Relaxed structures: Fm-3m Ca(110) on Cmc21 Mg2PN3(100)

5 cells of Ca(110) on 4 of Mg2PN3(100), with [001] along [010]; the film is strained by +1.5% and −4.5% in the plane and −0.4% along its normal. The learned potential PET-MAD placed the film on the substrate, for up to three pairs of terminations. DFT then relaxed up to 6 Å on each side of the interface, with the rest of the substrate held and the rest of the film rigid, and the same atoms of each slab alone.

The interface (Ca30Mg64N96P32), relaxed in r2SCAN+rVV10:
222
Lattice="0 5.6369 0 -18.7464 0 0 0 0 43.2" pbc="T T F"
Mg -16.366 1.897 7.12
Mg -11.679 1.897 7.12
Mg -6.992 1.897 7.12
Mg -2.306 1.897 7.12
Mg -18.709 3.744 7.121
Mg -14.022 3.744 7.121
Mg -9.336 3.744 7.121
Mg -4.649 3.744 7.121
N -14.275 1.73 7.224
N -9.588 1.73 7.224
N -4.902 1.73 7.224
N -0.215 1.73 7.224
N -16.618 3.909 7.225
N -11.931 3.909 7.225
N -7.245 3.909 7.225
N -2.558 3.909 7.225
N -16.976 0.615 8.615
N -12.289 0.615 8.615
N -7.603 0.615 8.615
N -2.916 0.615 8.615
P -18.643 0.933 8.591
P -13.956 0.933 8.591
P -9.27 0.933 8.591
P -4.583 0.933 8.591
P -16.299 4.706 8.592
P -11.613 4.706 8.592
P -6.926 4.706 8.592
P -2.24 4.706 8.592
N -14.633 5.025 8.615
N -9.947 5.025 8.615
N -5.26 5.025 8.615
N -0.573 5.025 8.615
N -14.291 1.713 9.98
N -9.604 1.713 9.98
N -4.918 1.713 9.98
N -0.231 1.713 9.98
N -16.635 3.925 9.98
N -11.948 3.925 9.98
N -7.262 3.925 9.98
N -2.575 3.925 9.98
Mg -16.412 1.876 10.209
Mg -11.725 1.876 10.209
Mg -7.039 1.876 10.209
Mg -2.352 1.876 10.209
Mg -14.069 3.761 10.207
Mg -9.382 3.761 10.207
Mg -4.696 3.761 10.207
Mg -0.009 3.761 10.207
Mg -14.067 0.936 11.882
Mg -9.38 0.936 11.882
Mg -4.694 0.936 11.882
Mg -0.007 0.936 11.882
Mg -16.41 4.701 11.882
Mg -11.724 4.701 11.882
Mg -7.037 4.701 11.882
Mg -2.35 4.701 11.882
N -16.64 1.11 12.104
N -11.953 1.11 12.104
N -7.266 1.11 12.104
N -2.58 1.11 12.104
N -14.296 4.527 12.104
N -9.61 4.527 12.104
N -4.923 4.527 12.104
N -0.237 4.527 12.104
P -16.302 1.905 13.467
P -11.616 1.905 13.467
P -6.929 1.905 13.467
P -2.243 1.905 13.467
N -14.64 2.199 13.467
N -9.953 2.199 13.467
N -5.267 2.199 13.467
N -0.58 2.199 13.467
N -16.983 3.438 13.467
N -12.296 3.438 13.467
N -7.61 3.438 13.467
N -2.923 3.438 13.467
P -18.646 3.732 13.467
P -13.959 3.732 13.467
P -9.273 3.732 13.467
P -4.586 3.732 13.467
N -16.64 1.11 14.83
N -11.953 1.11 14.83
N -7.266 1.11 14.83
N -2.58 1.11 14.83
N -14.296 4.527 14.83
N -9.61 4.527 14.83
N -4.923 4.527 14.83
N -0.237 4.527 14.83
Mg -14.067 0.936 15.053
Mg -9.38 0.936 15.053
Mg -4.694 0.936 15.053
Mg -0.007 0.936 15.053
Mg -16.41 4.701 15.053
Mg -11.724 4.701 15.053
Mg -7.037 4.701 15.053
Mg -2.35 4.701 15.053
Mg -16.41 1.882 16.732
Mg -11.724 1.882 16.732
Mg -7.037 1.882 16.732
Mg -2.35 1.882 16.732
Mg -14.067 3.755 16.732
Mg -9.38 3.755 16.732
Mg -4.694 3.755 16.732
Mg -0.007 3.755 16.732
N -14.296 1.709 16.954
N -9.61 1.709 16.954
N -4.923 1.709 16.954
N -0.237 1.709 16.954
N -16.64 3.928 16.954
N -11.953 3.928 16.954
N -7.266 3.928 16.954
N -2.58 3.928 16.954
N -16.983 0.62 18.317
N -12.296 0.62 18.317
N -7.61 0.62 18.317
N -2.923 0.62 18.317
P -18.646 0.913 18.317
P -13.959 0.913 18.317
P -9.273 0.913 18.317
P -4.586 0.913 18.317
P -16.302 4.724 18.317
P -11.616 4.724 18.317
P -6.929 4.724 18.317
P -2.243 4.724 18.317
N -14.64 5.017 18.317
N -9.953 5.017 18.317
N -5.267 5.017 18.317
N -0.58 5.017 18.317
N -14.296 1.709 19.68
N -9.61 1.709 19.68
N -4.923 1.709 19.68
N -0.237 1.709 19.68
N -16.64 3.928 19.68
N -11.953 3.928 19.68
N -7.266 3.928 19.68
N -2.58 3.928 19.68
Mg -16.398 1.889 19.903
Mg -11.735 1.882 19.899
Mg -7.041 1.883 19.901
Mg -2.363 1.877 19.907
Mg -14.055 3.748 19.893
Mg -4.676 3.745 19.905
Mg -9.398 3.759 19.911
Mg -0.041 3.767 19.933
Mg -18.705 0.928 21.556
Mg -14.105 0.944 21.625
Mg -9.352 0.922 21.567
Mg -4.748 0.928 21.596
Mg -16.363 4.709 21.554
Mg -11.757 4.716 21.578
Mg -6.982 4.689 21.559
Mg -2.436 4.696 21.666
N -16.577 1.117 21.826
N -11.999 1.121 21.773
N -7.227 1.082 21.812
N -2.66 1.149 21.801
N -14.285 4.489 21.798
N -9.653 4.554 21.797
N -4.86 4.456 21.851
N -0.292 4.561 21.856
P -11.596 1.897 23.13
N -9.94 2.196 23.089
N -0.575 2.175 23.09
N -16.948 3.497 23.113
N -7.606 3.467 23.074
P -9.27 3.719 23.122
P -16.311 1.95 23.208
P -6.972 1.917 23.186
P -2.235 1.891 23.165
N -12.287 3.433 23.17
P -18.626 3.704 23.17
P -13.946 3.719 23.182
N -5.278 2.099 23.265
N -14.63 2.179 23.287
P -4.631 3.656 23.265
N -2.942 3.417 23.362
N -2.445 0.998 24.515
N -11.822 1.083 24.497
N -14.259 4.566 24.534
Mg -0.126 0.757 24.641
N -16.839 1.265 24.565
N -7.441 1.272 24.581
N -0.133 4.35 24.63
N -5.179 4.392 24.586
N -9.553 4.459 24.552
Mg -4.539 0.655 24.724
Mg -11.706 4.707 24.711
Mg -16.34 4.942 24.685
Mg -7.241 4.908 24.684
Mg -9.561 0.931 24.808
Mg -13.861 0.931 24.922
Mg -2.183 4.632 24.998
Ca -6.186 2.641 26.203
Ca -17.694 2.855 26.326
Ca -2.524 2.049 26.67
Ca -9.7 3.539 26.724
Ca -14.025 3.611 26.684
Ca -11.907 0.597 28.162
Ca -4.481 5.397 28.348
Ca -15.744 0.374 28.476
Ca -0.671 5.477 28.532
Ca -8.126 0.338 28.587
Ca -17.579 2.948 30.436
Ca -6.365 2.966 30.41
Ca -2.612 2.822 30.454
Ca -13.839 3.092 30.468
Ca -10.123 3.094 30.477
Ca -15.743 0.166 32.372
Ca -11.994 0.166 32.372
Ca -8.245 0.166 32.372
Ca -4.496 0.166 32.372
Ca -0.746 0.166 32.372
Ca -17.625 2.978 34.294
Ca -13.875 2.978 34.294
Ca -10.126 2.978 34.294
Ca -6.377 2.978 34.294
Ca -2.628 2.978 34.294
Ca -15.754 0.16 36.185
Ca -12.005 0.16 36.185
Ca -8.255 0.16 36.185
Ca -4.506 0.16 36.185
Ca -0.757 0.16 36.185

The strained slab of Fm-3m Ca(110) alone (Ca30), relaxed in r2SCAN+rVV10:
30
Lattice="0 5.6369 0 -18.7464 0 0 0 0 23.04" pbc="T T F"
Ca -17.761 2.962 6.742
Ca -14.011 2.96 6.739
Ca -10.262 2.96 6.741
Ca -6.513 2.961 6.735
Ca -2.763 2.962 6.741
Ca -15.884 0.144 8.621
Ca -12.134 0.14 8.62
Ca -8.384 0.145 8.617
Ca -4.636 0.143 8.617
Ca -0.885 0.144 8.619
Ca -17.752 2.968 10.53
Ca -14.003 2.969 10.528
Ca -10.253 2.967 10.527
Ca -6.504 2.967 10.522
Ca -2.753 2.968 10.53
Ca -15.876 0.151 12.492
Ca -12.127 0.151 12.492
Ca -8.378 0.151 12.492
Ca -4.628 0.151 12.492
Ca -0.879 0.151 12.492
Ca -17.758 2.963 14.414
Ca -14.008 2.963 14.414
Ca -10.259 2.963 14.414
Ca -6.51 2.963 14.414
Ca -2.76 2.963 14.414
Ca -15.887 0.144 16.305
Ca -12.137 0.144 16.305
Ca -8.388 0.144 16.305
Ca -4.639 0.144 16.305
Ca -0.89 0.144 16.305
